Relaxed surfaces of Rh2CoGa (Fm-3m)

Miller indices refer to the conventional cell with roughly a = 6.0 Å. A slab's termination, or an adsorbate's site, needn't be the most stable one. Unless it was free, the lattice is the bulk crystal's, which may come from another functional.

A (331) slab (16 Co, 16 Ga and 32 Rh atoms, net moment 50.7 μB), relaxed in r2SCAN:
64
Lattice="4.2005 0 0 0 18.3095 0 0 0 25.2425" pbc="T T F"
Ga 0 2.79 7.302
Rh 2.1 1.393 7.666
Rh 0 10.466 7.675
Co 2.1 9.129 7.929
Co 0 18.258 7.855
Rh 0 7.709 8.301
Rh 2.1 16.876 8.277
Ga 2.1 6.23 8.432
Ga 0 15.383 8.453
Rh 0 4.776 8.926
Rh 2.1 13.968 8.946
Co 2.1 3.448 9.036
Co 0 12.533 9.088
Rh 2.1 11.149 9.487
Rh 0 1.912 9.615
Ga 2.1 0.465 9.963
Ga 0 9.658 9.966
Rh 0 17.309 10.245
Rh 2.1 8.163 10.266
Co 2.1 15.872 10.536
Co 0 6.73 10.55
Rh 2.1 5.318 10.897
Rh 0 14.443 10.932
Ga 0 3.84 11.32
Ga 2.1 13.008 11.274
Rh 2.1 2.435 11.549
Rh 0 11.594 11.616
Co 2.1 10.126 11.873
Co 0 0.941 11.971
Rh 0 8.669 12.282
Rh 2.1 17.791 12.292
Ga 2.1 7.222 12.636
Ga 0 16.388 12.607
Rh 0 5.818 12.951
Rh 2.1 14.941 12.961
Co 2.1 4.359 13.271
Co 0 13.484 13.37
Rh 2.1 12.016 13.627
Rh 0 2.865 13.693
Ga 2.1 1.46 13.922
Ga 0 10.601 13.969
Rh 2.1 9.167 14.311
Rh 0 18.292 14.345
Co 0 7.738 14.707
Co 2.1 16.879 14.692
Rh 2.1 6.3 14.997
Rh 0 15.446 14.977
Ga 0 4.835 15.28
Ga 2.1 13.951 15.277
Rh 2.1 3.388 15.627
Rh 0 12.46 15.756
Co 0 1.852 16.207
Co 2.1 11.077 16.154
Rh 2.1 0.524 16.317
Rh 0 9.641 16.296
Ga 2.1 8.227 16.79
Ga 0 17.38 16.81
Rh 2.1 15.901 16.941
Rh 0 6.734 16.966
Co 0 14.481 17.314
Co 2.1 5.352 17.387
Rh 0 3.907 17.576
Rh 2.1 13.144 17.567
Ga 2.1 2.51 17.941

A (111) slab (6 Co, 6 Ga and 12 Rh atoms, net moment 19.2 μB), relaxed in r2SCAN:
24
Lattice="4.2005 0 0 0 7.2755 0 0 0 24.629" pbc="T T F"
Ga 0 2.367 7.326
Rh 2.1 1.247 8.177
Rh 0 4.753 8.19
Co 2.1 3.644 8.736
Co 0 7.24 8.797
Rh 2.1 6.087 9.651
Rh 0 2.394 9.826
Ga 0 4.864 10.634
Ga 2.1 1.187 10.684
Rh 2.1 3.641 11.39
Rh 0 7.261 11.464
Co 0 2.425 12.315
Co 2.1 6.063 12.315
Rh 2.1 1.209 13.239
Rh 0 4.865 13.165
Ga 2.1 3.663 13.945
Ga 0 7.262 13.995
Rh 0 2.456 14.803
Rh 2.1 6.039 14.978
Co 0 4.885 15.833
Co 2.1 1.206 15.893
Rh 0 0.098 16.439
Rh 2.1 3.603 16.452
Ga 0 2.483 17.303

A (211) slab (9 Co, 9 Ga and 18 Rh atoms, net moment 28.7 μB), relaxed in r2SCAN:
36
Lattice="4.2005 0 0 0 10.289 0 0 0 24.0406" pbc="T T F"
Co 2.1 3.483 7.241
Ga 2.1 8.598 7.222
Rh 2.1 6.047 7.329
Rh 2.1 0.851 7.361
Rh 0 2.586 8.24
Co 0 10.273 8.241
Ga 0 5.142 8.276
Rh 0 7.781 8.408
Ga 2.1 1.786 9.627
Rh 2.1 4.34 9.627
Co 2.1 6.887 9.606
Rh 2.1 9.444 9.654
Co 0 3.403 10.723
Rh 0 0.815 10.777
Rh 0 5.997 10.809
Ga 0 8.555 10.844
Co 2.1 0 12.02
Rh 2.1 2.572 12.012
Ga 2.1 5.145 12.02
Rh 2.1 7.717 12.028
Ga 0 1.734 13.197
Rh 0 4.292 13.231
Co 0 6.886 13.317
Rh 0 9.474 13.264
Rh 2.1 0.845 14.386
Co 2.1 3.402 14.435
Rh 2.1 5.949 14.414
Ga 2.1 8.503 14.414
Rh 0 2.508 15.633
Co 0 0.016 15.8
Ga 0 5.147 15.765
Rh 0 7.703 15.801
Rh 2.1 4.242 16.712
Rh 2.1 9.438 16.679
Ga 2.1 1.691 16.819
Co 2.1 6.806 16.8
